Relaxed surfaces of WRu3 (P-6m2)

Miller indices refer to the conventional cell with roughly a = 2.8 Å, c = 8.8 Å. A slab's termination, or an adsorbate's site, needn't be the most stable one. Unless it was free, the lattice is the bulk crystal's, which may come from another functional.

A (0001) slab (3 Ru and 1 W atoms), relaxed in r2SCAN with the first 2 atoms held:
4
Lattice="2.7374 0 0 -1.3687 2.3707 0 0 0 21.3253" pbc="T T F"
Ru 0 0 6.211
Ru 0 1.58 8.242
W 0 0 10.542
Ru 0 1.58 12.606

A (0001) slab with H added as an adsorbate (1 H, 21 Ru and 7 W atoms), relaxed in r2SCAN with the first 14 atoms held:
29
Lattice="-1.3687 7.112 0 -6.8435 2.3707 0 0 0 21.3253" pbc="T T F"
Ru -2.737 1.58 6.284
Ru -6.844 3.951 6.284
Ru -4.106 3.951 6.284
Ru -1.369 3.951 6.284
Ru -5.475 6.322 6.284
Ru -2.737 6.322 6.284
Ru -6.844 8.692 6.284
W 0 0 8.352
W -4.106 2.371 8.352
W -1.369 2.371 8.352
W -5.475 4.741 8.352
W -2.737 4.741 8.352
W -6.844 7.112 8.352
W -4.106 7.112 8.352
Ru -1.367 3.957 10.649
Ru -5.485 6.32 10.649
Ru -6.841 8.684 10.649
Ru -2.743 1.58 10.665
Ru -4.108 3.95 10.66
Ru -6.843 3.952 10.665
Ru -2.739 6.317 10.665
Ru -0.007 0.002 12.692
Ru -4.118 2.372 12.671
Ru -1.372 2.364 12.692
Ru -5.47 4.747 12.671
Ru -2.738 4.73 12.671
Ru -6.846 7.11 12.677
Ru -4.103 7.113 12.692
H -1.371 0.789 13.767

A (0001) slab with H added as an adsorbate (1 H, 21 Ru and 7 W atoms), relaxed in r2SCAN with the first 14 atoms held:
29
Lattice="-1.3687 7.112 0 -6.8435 2.3707 0 0 0 21.3253" pbc="T T F"
Ru 0 0 6.211
Ru -4.106 2.371 6.211
Ru -1.369 2.371 6.211
Ru -5.475 4.741 6.211
Ru -2.737 4.741 6.211
Ru -6.844 7.112 6.211
Ru -4.106 7.112 6.211
Ru -2.737 1.58 8.242
Ru -6.844 3.951 8.242
Ru -4.106 3.951 8.242
Ru -1.369 3.951 8.242
Ru -5.475 6.322 8.242
Ru -2.737 6.322 8.242
Ru -6.844 8.692 8.242
W -1.369 2.371 10.537
W -5.475 4.741 10.537
W -2.739 4.741 10.533
W -6.844 7.112 10.537
W -4.105 7.113 10.533
W -1.368 7.111 10.533
W -4.106 2.371 10.585
Ru -2.699 1.546 12.648
Ru -6.857 3.96 12.598
Ru -4.096 4.001 12.648
Ru -1.355 3.958 12.598
Ru -5.476 6.306 12.598
Ru -2.737 6.322 12.585
Ru -6.892 8.676 12.648
H -4.107 2.37 13.556

A (0001) slab with H added as an adsorbate (1 H, 21 Ru and 7 W atoms), relaxed in r2SCAN with the first 14 atoms held:
29
Lattice="-1.3687 7.112 0 -6.8435 2.3707 0 0 0 21.3253" pbc="T T F"
Ru 0 0 6.211
Ru -4.106 2.371 6.211
Ru -1.369 2.371 6.211
Ru -5.475 4.741 6.211
Ru -2.737 4.741 6.211
Ru -6.844 7.112 6.211
Ru -4.106 7.112 6.211
Ru -2.737 1.58 8.242
Ru -6.844 3.951 8.242
Ru -4.106 3.951 8.242
Ru -1.369 3.951 8.242
Ru -5.475 6.322 8.242
Ru -2.737 6.322 8.242
Ru -6.844 8.692 8.242
W -4.111 2.369 10.51
W -5.474 4.746 10.51
W -2.733 4.738 10.51
W -6.844 7.112 10.531
W -0.003 0.003 10.581
W -1.369 2.366 10.581
W -4.102 7.114 10.581
Ru -4.106 3.951 12.572
Ru -1.374 3.978 12.6
Ru -5.495 6.304 12.6
Ru -6.818 8.684 12.6
Ru -2.766 1.612 12.656
Ru -6.802 3.96 12.656
Ru -2.751 6.282 12.656
H -1.369 0.79 13.572

A (0001) slab with H added as an adsorbate (1 H, 21 Ru and 7 W atoms), relaxed in r2SCAN with the first 14 atoms held:
29
Lattice="-1.3687 7.112 0 -6.8435 2.3707 0 0 0 21.3253" pbc="T T F"
Ru -2.737 1.58 6.284
Ru -6.844 3.951 6.284
Ru -4.106 3.951 6.284
Ru -1.369 3.951 6.284
Ru -5.475 6.322 6.284
Ru -2.737 6.322 6.284
Ru -6.844 8.692 6.284
W 0 0 8.352
W -4.106 2.371 8.352
W -1.369 2.371 8.352
W -5.475 4.741 8.352
W -2.737 4.741 8.352
W -6.844 7.112 8.352
W -4.106 7.112 8.352
Ru -6.843 3.953 10.638
Ru -2.739 6.322 10.638
Ru -6.843 8.691 10.638
Ru -2.732 1.58 10.667
Ru -4.109 3.946 10.667
Ru -1.372 3.956 10.667
Ru -5.475 6.322 10.683
Ru 0 0 12.68
Ru -4.091 2.363 12.672
Ru -1.37 2.388 12.672
Ru -5.484 4.749 12.676
Ru -2.752 4.732 12.672
Ru -6.833 7.116 12.676
Ru -4.108 7.101 12.676
H 0 0 14.319

A (0001) slab with OH added as an adsorbate (1 H, 1 O, 21 Ru and 7 W atoms), relaxed in r2SCAN with the first 14 atoms held:
30
Lattice="-1.3687 7.112 0 -6.8435 2.3707 0 0 0 21.3253" pbc="T T F"
Ru -2.737 1.58 6.284
Ru -6.844 3.951 6.284
Ru -4.106 3.951 6.284
Ru -1.369 3.951 6.284
Ru -5.475 6.322 6.284
Ru -2.737 6.322 6.284
Ru -6.844 8.692 6.284
W 0 0 8.352
W -4.106 2.371 8.352
W -1.369 2.371 8.352
W -5.475 4.741 8.352
W -2.737 4.741 8.352
W -6.844 7.112 8.352
W -4.106 7.112 8.352
Ru -2.738 1.58 10.604
Ru -4.109 3.945 10.664
Ru -1.371 3.942 10.666
Ru -6.848 3.957 10.664
Ru -5.468 6.322 10.664
Ru -2.744 6.328 10.666
Ru -6.835 8.695 10.666
Ru -4.126 2.387 12.696
Ru -1.344 2.379 12.697
Ru -5.475 4.741 12.685
Ru -2.743 4.812 12.669
Ru -6.903 7.072 12.669
Ru -4.112 7.086 12.697
Ru -8.148 9.451 12.67
O -2.737 1.58 14.163
H -2.735 1.58 15.126

A (0001) slab with OH added as an adsorbate (1 H, 1 O, 21 Ru and 7 W atoms), relaxed in r2SCAN with the first 14 atoms held:
30
Lattice="-1.3687 7.112 0 -6.8435 2.3707 0 0 0 21.3253" pbc="T T F"
Ru -2.737 1.58 6.284
Ru -6.844 3.951 6.284
Ru -4.106 3.951 6.284
Ru -1.369 3.951 6.284
Ru -5.475 6.322 6.284
Ru -2.737 6.322 6.284
Ru -6.844 8.692 6.284
W 0 0 8.352
W -4.106 2.371 8.352
W -1.369 2.371 8.352
W -5.475 4.741 8.352
W -2.737 4.741 8.352
W -6.844 7.112 8.352
W -4.106 7.112 8.352
Ru -2.746 1.585 10.645
Ru -6.836 3.956 10.645
Ru -2.737 6.313 10.645
Ru -4.107 3.951 10.655
Ru -1.362 3.955 10.664
Ru -5.482 6.327 10.664
Ru -6.844 8.684 10.664
Ru -0.014 0.023 12.685
Ru -1.382 2.348 12.683
Ru -4.123 2.389 12.664
Ru -5.452 4.747 12.664
Ru -2.745 4.719 12.664
Ru -6.844 7.112 12.676
Ru -4.08 7.112 12.683
O -1.372 0.791 14.238
H -1.377 0.793 15.2
